Relaxed structures: P42/ncm AuBr(001) on Fd-3m Si(100)

4 cells of AuBr(001) on 5 of Si(100), with [010] along [01-3]; the film is strained by +2.6% and +2.6% in the plane and −2.6% along its normal. The learned potential PET-MAD placed the film on the substrate, for up to three pairs of terminations. DFT then relaxed up to 6 Å on each side of the interface, with the rest of the substrate held and the rest of the film rigid, and the same atoms of each slab alone.

The interface (24 Au, 24 Br, 10 H and 85 Si atoms), relaxed in r2SCAN+rVV10:
143
Lattice="3.8403 7.6806 0 -7.6806 3.8403 0 0 0 56" pbc="T T F"
H -1.918 1.659 7.19
H -5.758 5.5 7.19
H -1.918 5.5 7.19
H 1.923 5.5 7.19
H -1.918 9.34 7.19
H -5.766 3.691 8.34
H -1.926 3.691 8.34
H -5.766 7.531 8.34
H -1.926 7.531 8.34
H 1.915 7.531 8.34
Si -1.92 2.223 8.564
Si -5.761 6.063 8.564
Si -1.92 6.063 8.564
Si 1.92 6.063 8.564
Si -1.92 9.904 8.564
Si -0.001 1.895 9.855
Si -3.842 5.736 9.855
Si -0.001 5.736 9.855
Si -3.842 9.576 9.855
Si -0.001 9.576 9.855
Si -3.84 3.818 11.211
Si 0 3.818 11.211
Si -3.84 7.658 11.211
Si 0 7.658 11.211
Si -3.84 11.498 11.211
Si -5.761 3.842 12.568
Si -1.921 3.842 12.568
Si 1.92 3.842 12.568
Si -1.921 7.683 12.568
Si 1.92 7.683 12.568
Si -1.92 1.92 13.922
Si -5.76 5.76 13.922
Si -1.92 5.76 13.922
Si 1.92 5.76 13.922
Si -1.92 9.601 13.922
Si -3.84 1.92 15.28
Si 0 1.92 15.28
Si -3.84 5.76 15.28
Si 0 5.76 15.28
Si -3.84 9.601 15.28
Si 0 0 16.638
Si -3.84 3.84 16.638
Si 0 3.84 16.638
Si -3.84 7.681 16.638
Si 0 7.681 16.638
Si -5.76 3.84 17.995
Si -1.92 3.84 17.995
Si 1.92 3.84 17.995
Si -1.92 7.681 17.995
Si 1.92 7.681 17.995
Si -1.92 1.92 19.353
Si -5.76 5.76 19.353
Si -1.92 5.76 19.353
Si 1.92 5.76 19.353
Si -1.92 9.601 19.353
Si -3.84 1.92 20.711
Si 0 1.92 20.711
Si -3.84 5.76 20.711
Si 0 5.76 20.711
Si -3.84 9.601 20.711
Si 0 0 22.069
Si -3.84 3.84 22.069
Si 0 3.84 22.069
Si -3.84 7.681 22.069
Si 0 7.681 22.069
Si -5.76 3.84 23.426
Si -1.92 3.84 23.426
Si 1.92 3.84 23.426
Si -1.92 7.681 23.426
Si 1.92 7.681 23.426
Si -1.92 1.92 24.784
Si -5.76 5.76 24.784
Si -1.92 5.76 24.784
Si 1.92 5.76 24.784
Si -1.92 9.601 24.784
Si -0.001 5.673 26.141
Si -3.843 5.782 26.124
Si -0.011 9.532 26.128
Si 0.008 1.927 26.174
Si -3.834 9.649 26.152
Si -3.862 3.813 27.404
Si -0.009 7.572 27.475
Si -3.834 7.724 27.477
Si -0.007 0.037 27.573
Si 0.01 3.803 27.608
Si -2.019 3.853 28.84
Si -5.71 3.846 28.909
Si -1.927 7.596 28.854
Si 1.87 7.577 28.885
Si -5.695 7.758 28.937
Si -2.625 1.875 29.968
Si -4.917 5.791 29.994
Si -1.206 9.541 29.982
Si 2.783 5.795 30.148
Si -2.5 5.723 30.206
Br -1.96 1.89 32.137
Br 1.381 5.646 32.126
Br -1.895 9.045 32.2
Au -1.868 5.224 32.39
Br -5.343 5.872 32.353
Au 0.514 1.368 33.957
Au 2.514 6.766 34.007
Au -5.46 2.822 34.204
Au -0.3 4.12 34.392
Au -2.932 4.097 34.641
Au -1.631 6.425 34.844
Au -3.56 8.66 35.264
Br 1.845 3.802 35.69
Br -0.946 0.66 35.871
Br -4.806 4.005 36.292
Br -1.419 8.17 36.544
Br -0.981 4.654 38.926
Br -4.821 6.575 38.926
Br 0.939 8.495 38.926
Br -2.901 10.415 38.926
Au -3.378 2.253 40.867
Au -0.497 3.215 40.863
Au -7.218 4.173 40.867
Au -4.337 5.135 40.863
Au -1.458 6.093 40.867
Au 1.424 7.055 40.863
Au -5.298 8.013 40.867
Au -2.417 8.975 40.863
Br -0.021 1.775 42.802
Br -3.861 3.695 42.802
Br 1.9 5.615 42.802
Br -1.941 7.535 42.802
Br -0.984 4.649 45.043
Br -4.825 6.569 45.043
Br 0.936 8.489 45.043
Br -2.905 10.41 45.043
Au -1.462 1.292 46.98
Au -5.303 3.212 46.98
Au -2.427 4.174 46.98
Au 0.458 5.132 46.98
Au -6.267 6.094 46.98
Au -3.382 7.052 46.98
Au -0.507 8.014 46.98
Au -4.347 9.934 46.98
Br -0.025 1.778 48.928
Br -3.865 3.699 48.928
Br 1.895 5.619 48.928
Br -1.945 7.539 48.928

The strained slab of P42/ncm AuBr(001) alone (24 Au and 24 Br atoms), relaxed in r2SCAN+rVV10:
48
Lattice="3.8403 7.6806 0 -7.6806 3.8403 0 0 0 30.24" pbc="T T F"
Br -1.486 3.344 7.057
Br -5.326 5.264 7.057
Br 0.434 7.184 7.057
Br -3.406 9.104 7.057
Au -2.925 2.866 9.004
Au -0.051 3.825 9.007
Au -6.766 4.786 9.004
Au -3.891 5.745 9.007
Au -1.005 6.706 9.004
Au 1.87 7.666 9.007
Au -4.846 8.626 9.004
Au -1.971 9.586 9.007
Br -0.527 0.471 10.943
Br -4.368 2.391 10.943
Br 1.393 4.311 10.943
Br -2.448 6.231 10.943
Br -1.49 3.349 13.181
Br -5.33 5.269 13.181
Br 0.43 7.189 13.181
Br -3.41 9.11 13.181
Au -1.006 1.91 15.119
Au -4.846 3.83 15.119
Au -1.967 4.788 15.123
Au 0.914 5.75 15.119
Au -5.807 6.708 15.123
Au -2.926 7.67 15.119
Au -0.047 8.628 15.123
Au -3.887 10.548 15.123
Br -0.53 0.469 17.058
Br -4.37 2.389 17.058
Br 1.39 4.31 17.058
Br -2.45 6.23 17.058
Br -1.494 3.344 19.299
Br -5.334 5.264 19.299
Br 0.427 7.184 19.299
Br -3.414 9.104 19.299
Au -2.936 2.868 21.235
Au -0.051 3.827 21.236
Au -6.776 4.788 21.235
Au -3.892 5.747 21.236
Au -1.016 6.709 21.235
Au 1.869 7.667 21.236
Au -4.856 8.629 21.235
Au -1.972 9.587 21.236
Br -0.534 0.473 23.183
Br -4.375 2.393 23.183
Br 1.386 4.313 23.183
Br -2.454 6.234 23.183
